Relaxed point defects in Y2Pm2O5Se (P-3m1)

Each is one defect in a periodic cell, named by the atoms that it adds and removes. Nearby atoms may have rearranged, and its site needn't be the most stable one. Unless it was free, the lattice is the bulk crystal's, which may come from another functional.

Pm in place of one O atom (O34Pm15Se7Y14, charge -3), loosely relaxed in r2SCAN:
70
Lattice="-7.6604 -6.6341 0 -9.5755 3.317 0 0 0 -12.6889" pbc="T T T"
O -11.405 -0.049 -12.641
Y -11.536 -4.419 -11.391
Y -1.9 -1.22 -11.393
Y -13.347 -1.137 -11.389
Y -7.669 2.166 -11.358
Y -9.616 -1.054 -11.327
Y -5.665 -1.09 -11.336
Y -7.68 -4.357 -11.136
O -9.619 -5.609 -11.038
O -15.3 -2.186 -10.992
O -7.653 -2.106 -10.975
O -11.474 -2.267 -10.879
O -3.805 -2.298 -10.896
O -5.749 1.107 -10.924
O -9.571 1.148 -10.828
O -11.607 -4.492 -9.166
O -1.979 -1.248 -9.16
O -13.254 -1.199 -9.149
O -5.475 -1.053 -9.122
O -9.771 -0.995 -9.104
O -7.561 2.304 -9.145
Pm -9.781 -5.718 -8.631
Pm -15.164 -2.235 -8.554
Pm -7.655 -1.738 -8.593
Pm -11.397 -2.339 -8.451
Pm -3.828 -2.357 -8.441
Pm -5.85 1.05 -8.415
Pm -9.47 1.18 -8.447
Pm -7.742 -4.332 -7.583
Se -13.402 -3.304 -6.295
Se -11.481 -0.004 -6.295
Se -3.831 -0.006 -6.296
Se -9.744 -3.219 -6.154
Se -5.631 -3.244 -6.223
Se -7.678 0.037 -6.231
Se -9.595 3.21 -6.194
Pm -11.489 -4.443 -4.197
Pm -13.382 -1.11 -4.203
Pm -9.566 -1.071 -4.206
Pm -5.788 -1.085 -4.245
Pm -1.944 -1.116 -4.21
Pm -7.644 2.239 -4.248
Pm -7.666 -4.441 -4.149
O -15.308 -2.165 -3.555
O -11.489 -2.233 -3.56
O -7.679 -2.247 -3.577
O -3.872 -2.215 -3.587
O -9.593 1.138 -3.582
O -5.733 1.113 -3.593
O -9.572 -5.549 -3.545
O -9.561 -1.099 -1.877
O -5.815 -1.089 -1.905
O -7.621 2.258 -1.92
O -11.466 -4.468 -1.825
O -7.67 -4.444 -1.826
O -13.375 -1.102 -1.82
O -1.961 -1.129 -1.824
Y -9.546 -5.56 -1.256
Y -15.324 -2.204 -1.267
Y -11.445 -2.235 -1.317
Y -7.68 -2.231 -1.27
Y -3.925 -2.191 -1.34
Y -9.524 1.137 -1.342
Y -5.773 1.101 -1.33
O -9.603 -3.27 -0.055
O -5.715 -3.239 -0.091
O -7.712 0.137 -0.09
O -9.532 3.18 -0.103
O -13.356 -3.331 -0.047
O -3.945 -0.101 -0.049

Pm in place of one O atom (O34Pm15Se7Y14, charge +2, atomic moments summing to 2.9 μB), relaxed in r2SCAN:
70
Lattice="-7.6604 -6.6341 0 -9.5755 3.317 0 0 0 -12.6889" pbc="T T T"
O -9.697 -3.273 -12.594
O -13.299 -3.231 -12.6
O -11.467 -0.134 -12.593
Y -11.407 -4.359 -11.291
Y -13.391 -1.212 -11.29
Y -9.677 -1.065 -11.29
Y -5.743 -1.104 -11.312
Y -7.716 -4.113 -11.241
Y -2.155 -1.304 -11.243
Y -7.371 2.102 -11.24
O -9.422 -5.656 -10.939
O -15.507 -2.279 -10.944
O -9.542 1.304 -10.932
O -3.969 -2.343 -10.745
O -11.491 -2.214 -10.662
O -7.702 -2.023 -10.745
O -5.564 1.052 -10.743
O -11.384 -4.437 -9.042
O -7.685 -4.325 -9.039
O -13.47 -1.192 -9.043
O -1.988 -1.174 -9.038
O -5.744 -1.105 -9
O -9.621 -1.006 -9.043
O -7.565 2.186 -9.037
Pm -9.536 -5.569 -8.436
Pm -15.376 -2.225 -8.436
Pm -9.562 1.16 -8.436
Pm -3.891 -2.28 -8.343
Pm -11.492 -2.213 -8.345
Pm -7.689 -2.122 -8.344
Pm -5.656 1.087 -8.341
Se -9.567 -3.368 -6.363
Se -13.455 -3.296 -6.363
Se -11.448 0.032 -6.362
Se 0 0.001 -6.357
Se -5.788 -3.347 -6.35
Se -7.667 0.05 -6.349
Se -3.781 -0.019 -6.349
Pm -11.58 -4.403 -4.37
Pm -9.545 -1.193 -4.368
Pm -5.744 -1.103 -4.366
Pm -13.343 -1.036 -4.369
Pm -7.673 -4.477 -4.275
Pm -1.86 -1.092 -4.276
Pm -7.699 2.253 -4.275
O -9.67 -5.503 -3.674
O -7.614 -2.31 -3.668
O -11.49 -2.211 -3.71
O -15.246 -2.142 -3.673
O -3.766 -2.124 -3.669
O -9.55 1.009 -3.672
O -5.851 1.12 -3.668
O -11.671 -4.368 -1.968
O -9.532 -1.295 -1.967
O -5.745 -1.102 -2.048
O -13.265 -0.973 -1.967
O -7.692 -4.621 -1.781
O -1.728 -1.038 -1.769
O -7.812 2.339 -1.773
Y -9.864 -5.419 -1.471
Y -15.079 -2.012 -1.469
Y -9.519 0.796 -1.47
Y -7.558 -2.252 -1.421
Y -11.492 -2.213 -1.399
Y -3.844 -2.104 -1.422
Y -5.828 1.043 -1.42
O -5.766 -3.183 -0.119
O -3.936 -0.085 -0.111
O -7.538 -0.044 -0.117
Pm 0 0 -0.012

Pm in place of one O atom (O34Pm15Se7Y14, charge +4, atomic moments summing to 0.8 μB), loosely relaxed in r2SCAN:
70
Lattice="-7.6604 -6.6341 0 -9.5755 3.317 0 0 0 -12.6889" pbc="T T T"
O -13.281 -3.543 -12.586
O -4.082 0.007 -12.577
O -7.529 0.216 -12.575
O -11.49 0.011 -12.354
Y -7.658 -4.422 -11.489
Y -11.611 -4.494 -11.158
Y -2.063 -1.264 -11.239
Y -13.192 -1.15 -11.247
Y -5.747 -0.959 -11.157
Y -9.64 -0.892 -11.244
Y -7.535 2.141 -11.159
O -9.614 -5.586 -11.103
O -15.249 -2.219 -11.114
O -7.691 -2.147 -11.11
O -11.339 -2.312 -10.82
O -3.997 -2.291 -10.812
O -9.563 1.291 -10.808
O -5.744 1.11 -10.503
O -7.658 -4.422 -9.177
O -13.363 -1.149 -9.067
O -1.974 -1.12 -9.059
O -9.56 -1.05 -9.065
O -11.459 -4.453 -8.958
O -5.789 -1.112 -8.956
O -7.648 2.252 -8.956
Pm -9.546 -5.541 -8.426
Pm -15.324 -2.181 -8.426
Pm -11.468 -2.214 -8.361
Pm -7.685 -2.231 -8.426
Pm -3.847 -2.229 -8.361
Pm -9.581 1.126 -8.356
Pm -5.745 1.107 -8.168
Se -5.613 -3.259 -6.415
Se -9.687 -3.234 -6.413
Se -9.587 3.18 -6.417
Se -13.42 -3.262 -6.264
Se -11.493 -0.001 -6.264
Se -7.701 -0.039 -6.264
Se -3.779 -0.019 -6.269
Pm -7.657 -4.421 -5.056
Pm -11.435 -4.456 -4.242
Pm -13.405 -1.144 -4.188
Pm -9.543 -1.088 -4.188
Pm -5.802 -1.138 -4.238
Pm -1.949 -1.089 -4.192
Pm -7.663 2.272 -4.239
O -5.741 1.103 -3.662
O -3.886 -2.27 -3.567
O -11.414 -2.232 -3.566
O -9.598 1.179 -3.564
O -9.348 -5.461 -3.474
O -7.715 -2.444 -3.467
O -15.49 -2.049 -3.46
Pm -7.662 -4.426 -2.198
O -11.518 -4.479 -1.887
O -5.775 -1.056 -1.88
O -7.605 2.208 -1.882
O -13.222 -1.203 -1.706
O -2.093 -1.212 -1.721
O -9.582 -0.904 -1.704
Y -11.295 -2.313 -1.365
Y -4.007 -2.333 -1.366
Y -5.745 1.106 -1.383
Y -9.596 1.32 -1.365
Y -10.007 -5.785 -1
Y -14.885 -2.46 -1.002
Y -7.663 -1.712 -0.997
O -7.675 -6.185 -0.562
O -6.137 -3.555 -0.558
O -9.178 -3.541 -0.564

Pm in place of one O atom (O34Pm15Se7Y14, charge -2, atomic moments summing to 0.7 μB), loosely relaxed in r2SCAN:
70
Lattice="-7.6604 -6.6341 0 -9.5755 3.317 0 0 0 -12.6889" pbc="T T T"
O -11.412 -0.036 -12.637
Y -11.545 -4.415 -11.389
Y -1.898 -1.209 -11.389
Y -13.349 -1.133 -11.385
Y -9.631 -1.06 -11.356
Y -5.646 -1.105 -11.354
Y -7.672 2.177 -11.372
Y -7.682 -4.357 -11.145
O -9.625 -5.595 -11.007
O -15.303 -2.192 -10.969
O -7.651 -2.095 -10.97
O -11.473 -2.262 -10.872
O -3.801 -2.293 -10.872
O -5.758 1.095 -10.897
O -9.564 1.141 -10.82
O -11.608 -4.47 -9.149
O -13.262 -1.2 -9.143
O -1.987 -1.228 -9.144
O -9.736 -0.981 -9.121
O -5.516 -1.048 -9.122
O -7.589 2.245 -9.136
Pm -9.769 -5.69 -8.616
Pm -15.164 -2.262 -8.557
Pm -7.653 -1.798 -8.607
Pm -9.53 1.193 -8.454
Pm -3.845 -2.353 -8.437
Pm -11.387 -2.307 -8.447
Pm -5.807 1.066 -8.42
Pm -7.723 -4.323 -7.536
Se -13.4 -3.31 -6.309
Se -11.478 -0.003 -6.308
Se -7.678 0.03 -6.26
Se -3.827 -0.007 -6.307
Se -5.608 -3.253 -6.209
Se -9.751 -3.226 -6.154
Se -9.595 3.202 -6.213
Pm -11.492 -4.451 -4.199
Pm -13.379 -1.116 -4.206
Pm -9.573 -1.077 -4.208
Pm -5.78 -1.091 -4.244
Pm -1.942 -1.119 -4.217
Pm -7.642 2.242 -4.249
Pm -7.667 -4.429 -4.138
O -9.569 -5.552 -3.552
O -15.31 -2.17 -3.568
O -11.484 -2.238 -3.567
O -7.679 -2.232 -3.577
O -3.865 -2.218 -3.593
O -9.574 1.14 -3.598
O -5.745 1.108 -3.6
O -9.57 -1.095 -1.875
O -5.805 -1.091 -1.904
O -7.623 2.263 -1.921
O -11.472 -4.47 -1.826
O -7.666 -4.438 -1.827
O -13.375 -1.11 -1.824
O -1.953 -1.129 -1.839
Y -9.527 1.141 -1.351
Y -9.548 -5.561 -1.264
Y -15.321 -2.202 -1.275
Y -11.448 -2.24 -1.324
Y -7.678 -2.224 -1.273
Y -3.911 -2.195 -1.345
Y -5.778 1.097 -1.336
O -5.712 -3.234 -0.076
O -7.71 0.142 -0.092
O -9.543 3.191 -0.091
O -13.364 -3.336 -0.03
O -9.596 -3.271 -0.048
O -3.933 -0.109 -0.042

Pm in place of one Se atom (O35Pm15Se6Y14, charge -1, atomic moments summing to 1.5 μB), loosely relaxed in r2SCAN:
70
Lattice="-7.6604 -6.6341 0 -9.5755 3.317 0 0 0 -12.6889" pbc="T T T"
O -9.505 -3.275 -12.643
O -11.426 -0.341 -12.607
O -13.242 -3.218 -12.51
Y -2.073 -1.064 -11.538
Y -7.505 2.408 -11.5
Y -9.572 -1.257 -11.357
Y -11.542 -4.393 -11.29
Y -7.661 -4.341 -11.331
Y -13.233 -1.18 -11.273
Y -5.801 -1.107 -11.326
O -9.534 1.245 -11.311
O -9.642 -5.534 -10.935
O -3.888 -2.283 -10.941
O -5.754 1.096 -10.873
O -15.27 -2.086 -10.845
O -7.643 -2.171 -10.708
O -11.402 -2.292 -10.638
O -2.001 -1.163 -9.331
O -7.538 2.249 -9.291
O -7.688 -4.335 -9.097
O -9.571 -1.098 -9.086
O -11.528 -4.453 -9.023
O -13.33 -1.105 -9.024
O -5.714 -1.081 -9.022
Pm -9.55 1.207 -8.906
Pm -9.514 -5.568 -8.534
Pm -15.401 -2.212 -8.486
Pm -3.816 -2.23 -8.465
Pm -7.674 -2.163 -8.378
Pm -5.753 1.127 -8.439
Pm -11.46 -2.219 -8.322
Se -5.748 -3.329 -6.376
Se -7.741 0.175 -6.355
Pm -9.764 2.436 -6.356
Se -13.592 -3.337 -6.302
Se -9.597 -3.342 -6.346
Se -3.55 -0.04 -6.311
Se -11.481 0.069 -6.323
Pm -7.695 -4.509 -4.365
Pm -5.731 -1.094 -4.371
Pm -13.415 -1.073 -4.265
Pm -9.585 -1.101 -4.272
Pm -11.502 -4.425 -4.245
Pm -1.863 -1.098 -3.869
Pm -7.662 2.258 -3.926
O -7.656 -2.135 -3.757
O -11.53 -2.218 -3.654
O -15.293 -2.152 -3.561
O -3.861 -2.215 -3.573
O -5.701 1.092 -3.596
O -9.66 -5.502 -3.497
O -9.534 1.035 -3.382
O -7.711 -4.313 -2.065
O -5.747 -1.109 -2.049
O -9.608 -1.185 -1.906
O -13.421 -1.079 -1.854
O -11.506 -4.414 -1.793
Y -7.636 -2.165 -1.469
O -1.871 -1.15 -1.453
O -7.623 2.242 -1.531
Y -11.542 -2.202 -1.365
Y -9.477 -5.361 -1.275
Y -4.003 -2.227 -1.324
Y -15.444 -2.007 -1.33
Y -5.666 0.978 -1.328
Y -9.514 0.907 -1.14
O -5.905 -3.209 -0.163
O -7.603 -6.123 -0.062
O -7.571 -0.235 -0.109
O -4.046 -0.126 -0.025

Pm in place of one Se atom (O35Pm15Se6Y14, charge -3), loosely relaxed in r2SCAN:
70
Lattice="-7.6604 -6.6341 0 -9.5755 3.317 0 0 0 -12.6889" pbc="T T T"
O -11.464 -0.202 -12.651
O -8.101 -6.389 -12.634
O -13.137 -3.309 -12.569
O -9.772 -3.414 -12.524
Y -7.473 2.159 -11.545
Y -7.943 -4.46 -11.38
Y -9.625 -1.215 -11.352
Y -13.25 -1.101 -11.37
Y -1.963 -0.99 -11.365
Y -5.762 -1.159 -11.347
Y -11.52 -4.349 -11.224
O -15.344 -2.154 -11.232
O -9.506 1.106 -11.191
O -7.688 -2.211 -10.868
O -3.848 -2.236 -10.885
O -5.672 1.026 -10.835
O -9.755 -5.551 -10.655
O -11.469 -2.187 -10.65
O -7.498 2.206 -9.313
O -7.724 -4.311 -9.168
O -2.01 -1.21 -9.146
O -13.382 -1.101 -9.109
O -9.577 -1.118 -9.112
O -5.753 -1.142 -9.059
O -11.549 -4.365 -8.954
Pm -15.434 -2.202 -8.803
Pm -9.562 1.2 -8.722
Pm -3.863 -2.265 -8.434
Pm -7.701 -2.189 -8.446
Pm -5.728 1.095 -8.435
Pm -9.488 -5.625 -8.323
Pm -11.484 -2.179 -8.328
Se -5.836 -3.532 -6.4
Se -3.813 -0.035 -6.357
Se -11.389 0.143 -6.357
Se -7.722 0.09 -6.403
Se -13.514 -3.291 -6.321
Se -9.59 -3.323 -6.325
Pm -8.738 2.917 -6.325
Pm -5.724 -1.102 -4.385
Pm -11.551 -4.419 -4.308
Pm -7.721 -4.486 -4.21
Pm -13.43 -1.114 -4.237
Pm -9.554 -1.097 -4.227
Pm -1.803 -1.087 -4.235
Pm -7.749 2.376 -3.855
O -3.835 -2.262 -3.685
O -7.627 -2.142 -3.664
O -9.677 -5.534 -3.598
O -11.477 -2.177 -3.638
O -5.764 1.075 -3.641
O -15.321 -1.98 -3.329
O -9.582 0.972 -3.346
O -5.657 -1.079 -2.071
O -11.539 -4.408 -1.972
O -7.781 -4.322 -1.794
O -1.927 -1.173 -1.826
O -13.372 -1.099 -1.783
O -9.544 -1.206 -1.738
Y -9.679 -5.552 -1.368
Y -11.506 -2.266 -1.35
Y -3.871 -2.202 -1.42
Y -7.52 -2.113 -1.416
Y -5.66 1.025 -1.375
O -7.736 2.33 -1.332
Y -15.4 -1.977 -1.159
Y -9.669 1.001 -1.179
O -5.742 -3.093 -0.187
O -7.371 -0.122 -0.096
O -3.852 -0.011 -0.119

Pm in place of one Se atom (O35Pm15Se6Y14, charge -2, atomic moments summing to 0.6 μB), loosely relaxed in r2SCAN:
70
Lattice="-7.6604 -6.6341 0 -9.5755 3.317 0 0 0 -12.6889" pbc="T T T"
O -8.13 -6.397 -12.617
O -13.146 -3.327 -12.572
O -11.49 -0.18 -12.639
O -9.782 -3.409 -12.513
Y -7.462 2.151 -11.561
Y -7.946 -4.442 -11.404
Y -9.648 -1.231 -11.366
Y -13.263 -1.088 -11.369
Y -2.001 -0.994 -11.386
Y -5.76 -1.149 -11.342
Y -11.525 -4.356 -11.223
O -15.358 -2.17 -11.222
O -9.499 1.11 -11.183
O -7.695 -2.206 -10.879
O -3.852 -2.228 -10.852
O -5.679 1.031 -10.805
O -9.73 -5.547 -10.638
O -11.489 -2.189 -10.649
O -7.556 2.216 -9.326
O -7.72 -4.35 -9.191
O -1.971 -1.19 -9.155
O -13.385 -1.085 -9.1
O -9.573 -1.143 -9.118
O -5.764 -1.142 -9.049
O -11.555 -4.367 -8.946
Pm -15.401 -2.2 -8.806
Pm -9.552 1.153 -8.76
Pm -7.697 -2.209 -8.451
Pm -3.847 -2.24 -8.428
Pm -5.748 1.099 -8.431
Pm -9.51 -5.608 -8.331
Pm -11.496 -2.183 -8.325
Se -5.84 -3.528 -6.403
Se -3.812 -0.032 -6.362
Se -7.726 0.095 -6.405
Se -11.365 0.164 -6.366
Se -13.535 -3.299 -6.327
Se -9.578 -3.322 -6.324
Pm -8.778 2.915 -6.317
Pm -5.729 -1.104 -4.384
Pm -11.552 -4.418 -4.31
Pm -7.712 -4.489 -4.197
Pm -13.42 -1.111 -4.242
Pm -9.547 -1.091 -4.221
Pm -1.799 -1.081 -4.213
Pm -7.748 2.366 -3.861
O -3.829 -2.26 -3.694
O -7.63 -2.144 -3.655
O -9.667 -5.528 -3.608
O -11.466 -2.178 -3.641
O -5.758 1.069 -3.639
O -15.31 -1.995 -3.341
O -9.575 0.971 -3.337
O -5.647 -1.085 -2.074
O -11.532 -4.411 -1.973
O -7.769 -4.326 -1.777
O -1.93 -1.167 -1.828
O -13.364 -1.108 -1.796
O -9.538 -1.196 -1.706
Y -9.67 -5.549 -1.375
Y -11.503 -2.272 -1.353
Y -3.868 -2.212 -1.428
Y -7.507 -2.106 -1.408
Y -5.65 1.018 -1.381
O -7.755 2.341 -1.352
Y -15.377 -1.975 -1.17
Y -9.675 1.013 -1.178
O -5.717 -3.102 -0.181
O -7.333 -0.101 -0.1
O -3.852 -0.013 -0.094

Y in place of one O atom (O34Pm14Se7Y15, charge +1), loosely relaxed in r2SCAN:
70
Lattice="-7.6604 -6.6341 0 -9.5755 3.317 0 0 0 -12.6889" pbc="T T T"
O -11.247 -0.25 -12.668
O -13.375 -3.106 -12.59
O -10.088 -3.301 -12.548
Y -7.669 -4.456 -11.397
Y -1.73 -1.231 -11.438
Y -5.724 -1.004 -11.359
Y -11.714 -4.323 -11.215
Y -9.682 -1.295 -11.242
Y -13.344 -1.034 -11.229
Y -7.652 2.276 -11.247
O -9.587 -5.607 -11.052
O -7.649 -2.273 -10.923
O -3.74 -2.121 -10.912
O -15.321 -2.125 -10.827
O -9.452 0.981 -10.812
O -5.883 1.14 -10.669
O -11.592 -2.181 -10.555
O -7.71 -4.446 -9.095
O -5.732 -1.111 -9.088
O -1.834 -1.125 -9.11
O -11.51 -4.46 -9.002
O -9.572 -1.193 -9.005
O -13.44 -1.019 -8.998
O -7.704 2.293 -9.007
Pm -9.583 -5.566 -8.512
Pm -7.638 -2.242 -8.464
Pm -3.79 -2.142 -8.462
Pm -15.341 -2.157 -8.41
Pm -9.551 1.053 -8.436
Pm -5.808 1.111 -8.351
Pm -11.53 -2.228 -8.291
Se -9.554 -3.318 -6.391
Se -5.693 -3.275 -6.39
Se -7.687 -0.052 -6.368
Se -11.469 -0.037 -6.352
Se -3.865 0.055 -6.414
Se -9.551 3.257 -6.428
Se -13.451 -3.311 -6.308
Pm -7.639 -4.455 -4.583
Pm -1.991 -1.116 -4.586
Pm -11.412 -4.375 -4.3
Pm -13.411 -1.108 -4.283
Pm -5.797 -1.079 -4.318
Pm -7.636 2.076 -4.301
Pm -9.456 -1.084 -4.241
O -5.637 1.171 -3.786
O -3.728 -2.171 -3.665
O -11.468 -2.147 -3.709
O -7.559 -2.473 -3.636
O -9.412 -5.616 -3.443
O -15.524 -2.194 -3.407
O -9.826 1.353 -3.366
Y -0.113 -0.013 -2.075
O -11.672 -4.319 -2.025
O -5.605 -1.144 -2.015
O -13.272 -1.009 -1.984
O -9.463 -1.432 -1.913
O -7.706 2.289 -1.817
Y -5.851 1.031 -1.521
Y -11.473 -2.187 -1.388
Y -7.433 -2.245 -1.425
Y -3.789 -2.181 -1.401
Y -9.278 0.591 -1.231
O -7.748 -4.57 -1.135
Y -14.96 -2.019 -1.14
O -1.937 -0.903 -1.116
Y -10.103 -5.271 -0.976
O -5.474 -3.226 -0.133
O -7.483 -0.172 -0.147
O -4.252 0.382 -0.011

Y in place of one O atom (O34Pm14Se7Y15, charge +3), loosely relaxed in r2SCAN:
70
Lattice="-7.6604 -6.6341 0 -9.5755 3.317 0 0 0 -12.6889" pbc="T T T"
O -13.271 -3.564 -12.583
O -4.124 0.016 -12.576
O -7.522 0.242 -12.569
O -11.475 0.009 -12.305
Y -7.656 -4.419 -11.549
Y -13.178 -1.171 -11.256
O -9.608 -5.597 -11.235
Y -11.608 -4.521 -11.155
O -15.247 -2.204 -11.213
O -7.697 -2.151 -11.227
Y -2.075 -1.267 -11.238
Y -9.623 -0.876 -11.24
Y -5.772 -0.947 -11.153
Y -7.52 2.163 -11.153
O -11.31 -2.335 -10.838
O -4.024 -2.304 -10.837
O -9.557 1.321 -10.811
O -5.749 1.114 -10.48
O -7.666 -4.42 -9.249
O -13.355 -1.167 -9.078
O -9.546 -1.052 -9.064
O -1.989 -1.104 -9.064
O -11.436 -4.479 -8.954
O -5.804 -1.111 -8.95
O -7.647 2.279 -8.945
Pm -11.453 -2.227 -8.375
Pm -3.86 -2.236 -8.381
Pm -15.36 -2.149 -8.356
Pm -9.571 1.138 -8.361
Pm -9.503 -5.52 -8.338
Pm -7.681 -2.275 -8.339
Pm -5.745 1.112 -8.163
Se -9.73 -3.207 -6.375
Se -5.559 -3.238 -6.383
Se -9.578 3.136 -6.382
Se -13.416 -3.267 -6.251
Se -11.497 -0.002 -6.267
Se -7.702 -0.038 -6.256
Se -3.787 -0.015 -6.255
Pm -7.649 -4.422 -5.063
Pm -11.437 -4.447 -4.228
Pm -13.421 -1.144 -4.165
Pm -9.535 -1.102 -4.179
Pm -5.813 -1.144 -4.227
Pm -1.943 -1.084 -4.179
Pm -7.669 2.27 -4.234
O -5.725 1.092 -3.666
O -3.872 -2.265 -3.549
O -11.422 -2.213 -3.549
O -9.608 1.169 -3.546
O -9.312 -5.448 -3.446
O -7.719 -2.503 -3.435
O -15.532 -2.017 -3.415
Y -7.67 -4.431 -2.233
O -11.521 -4.479 -1.889
O -5.777 -1.051 -1.882
O -7.607 2.202 -1.889
O -13.207 -1.188 -1.66
O -2.095 -1.228 -1.679
O -9.594 -0.898 -1.676
Y -11.288 -2.327 -1.358
Y -4.027 -2.326 -1.359
Y -5.747 1.109 -1.38
Y -9.586 1.327 -1.361
Y -9.995 -5.782 -1.01
Y -14.9 -2.449 -1.031
Y -7.668 -1.73 -1.017
O -7.666 -6.134 -0.66
O -9.144 -3.572 -0.667
O -6.193 -3.577 -0.661

Y in place of one O atom (O34Pm14Se7Y15, charge +5), loosely relaxed in r2SCAN:
70
Lattice="-7.6604 -6.6341 0 -9.5755 3.317 0 0 0 -12.6889" pbc="T T T"
O -13.272 -3.535 -12.578
O -4.08 -0.007 -12.572
O -7.536 0.221 -12.569
O -11.493 0.01 -12.363
Y -7.658 -4.422 -11.49
Y -11.617 -4.496 -11.154
Y -2.085 -1.271 -11.242
Y -13.176 -1.165 -11.247
Y -5.744 -0.954 -11.153
Y -9.637 -0.872 -11.248
Y -7.53 2.137 -11.155
O -9.606 -5.581 -11.121
O -15.256 -2.213 -11.13
O -7.692 -2.156 -11.127
O -11.317 -2.315 -10.825
O -4.01 -2.309 -10.817
O -9.571 1.31 -10.816
O -5.743 1.108 -10.49
O -7.657 -4.421 -9.17
O -13.358 -1.154 -9.064
O -1.982 -1.123 -9.059
O -9.559 -1.04 -9.065
O -7.652 2.252 -8.95
O -11.456 -4.448 -8.949
O -5.785 -1.118 -8.949
Pm -9.554 -5.548 -8.45
Pm -7.688 -2.217 -8.452
Pm -15.313 -2.187 -8.449
Pm -11.466 -2.212 -8.358
Pm -3.845 -2.233 -8.357
Pm -9.586 1.129 -8.355
Pm -5.745 1.106 -8.156
Se -5.635 -3.267 -6.414
Se -9.673 -3.247 -6.414
Se -9.589 3.204 -6.413
Se -13.412 -3.259 -6.252
Se -7.709 -0.038 -6.253
Se -3.777 -0.025 -6.253
Se -11.491 -0.004 -6.248
Pm -7.66 -4.424 -5.021
Pm -11.44 -4.457 -4.232
Pm -13.403 -1.141 -4.178
Pm -9.547 -1.089 -4.174
Pm -5.798 -1.133 -4.23
Pm -1.945 -1.091 -4.18
Pm -7.659 2.272 -4.23
O -5.747 1.105 -3.661
O -3.888 -2.266 -3.574
O -11.416 -2.238 -3.572
O -9.592 1.178 -3.572
O -9.274 -5.421 -3.44
O -7.718 -2.527 -3.436
O -15.563 -2.003 -3.435
Y -7.663 -4.424 -2.144
O -11.52 -4.483 -1.89
O -5.777 -1.054 -1.885
O -7.6 2.211 -1.886
O -13.223 -1.204 -1.721
O -2.091 -1.212 -1.734
O -9.582 -0.903 -1.714
Y -11.302 -2.313 -1.369
Y -4.003 -2.329 -1.371
Y -5.746 1.105 -1.375
Y -9.592 1.318 -1.37
Y -10.004 -5.785 -1.007
Y -14.886 -2.457 -1.008
Y -7.663 -1.714 -1.003
O -7.671 -6.127 -0.651
O -9.128 -3.571 -0.652
O -6.189 -3.582 -0.647

Y in place of one O atom (O34Pm14Se7Y15, charge -1), relaxed in r2SCAN:
70
Lattice="-7.6604 -6.6341 0 -9.5755 3.317 0 0 0 -12.6889" pbc="T T T"
Y -6.691 -5.036 -12.624
O -5.522 -3.083 -12.576
O -11.62 0.14 -12.457
O -10.16 -2.926 -12.39
Y -5.77 -1.082 -11.266
Y -1.96 -1.063 -11.287
Y -7.602 2.037 -11.309
Y -11.758 -4.217 -11.223
Y -9.928 -0.948 -11.211
Y -13.42 -0.829 -11.206
Y -8.626 -3.834 -11.116
O -15.073 -2.371 -10.854
O -9.935 -5.512 -10.794
O -7.835 -1.864 -10.778
O -5.75 1.066 -10.676
O -9.566 1.165 -10.737
O -11.757 -2.076 -10.56
O -3.853 -2.042 -10.599
O -7.719 -4.378 -9.087
O -5.823 -1.111 -8.975
O -9.715 -1.024 -8.961
O -1.902 -1.038 -8.999
O -7.66 2.196 -9.028
O -11.599 -4.355 -8.941
O -13.524 -0.97 -8.942
Pm -15.387 -2.188 -8.513
Pm -9.655 -5.478 -8.387
Pm -7.749 -2.154 -8.387
Pm -9.595 1.173 -8.376
Pm -11.593 -2.161 -8.291
Pm -3.871 -2.128 -8.309
Pm -5.783 1.104 -8.339
Se -7.654 -6.593 -6.391
Se -5.789 -3.352 -6.384
Se -13.437 -3.322 -6.377
Se -11.456 0.025 -6.352
Se -7.68 -0.041 -6.369
Se -9.559 -3.317 -6.341
Se -3.827 0.032 -6.345
Pm -5.718 -1.196 -4.361
Pm -13.295 -1.124 -4.412
Pm -1.885 -1.125 -4.371
Pm -7.598 2.119 -4.433
Pm -7.595 -4.466 -4.256
Pm -11.457 -4.444 -4.323
Pm -9.509 -1.122 -4.304
O -15.24 -2.26 -3.894
O -3.805 -2.252 -3.761
O -11.354 -2.232 -3.752
O -5.668 0.988 -3.77
O -9.497 -5.573 -3.674
O -9.558 1.087 -3.749
O -7.658 -2.261 -3.61
O -1.902 -1.247 -2.063
O -7.612 1.957 -2.095
O -11.35 -4.512 -2.006
O -5.686 -1.183 -2.05
O -13.134 -1.066 -1.992
Y -14.57 -2.665 -1.86
O -9.545 -1.055 -1.863
Y -11.372 -2.348 -1.471
Y -5.616 0.974 -1.465
Y -9.558 1.153 -1.477
Y -9.656 -5.766 -1.43
Y -3.813 -2.233 -1.432
Y -7.584 -2.001 -1.368
O -13.257 -3.64 -0.172
O -3.787 -0.176 -0.193
O -7.361 0.061 -0.077
O -9.795 3.044 -0.052
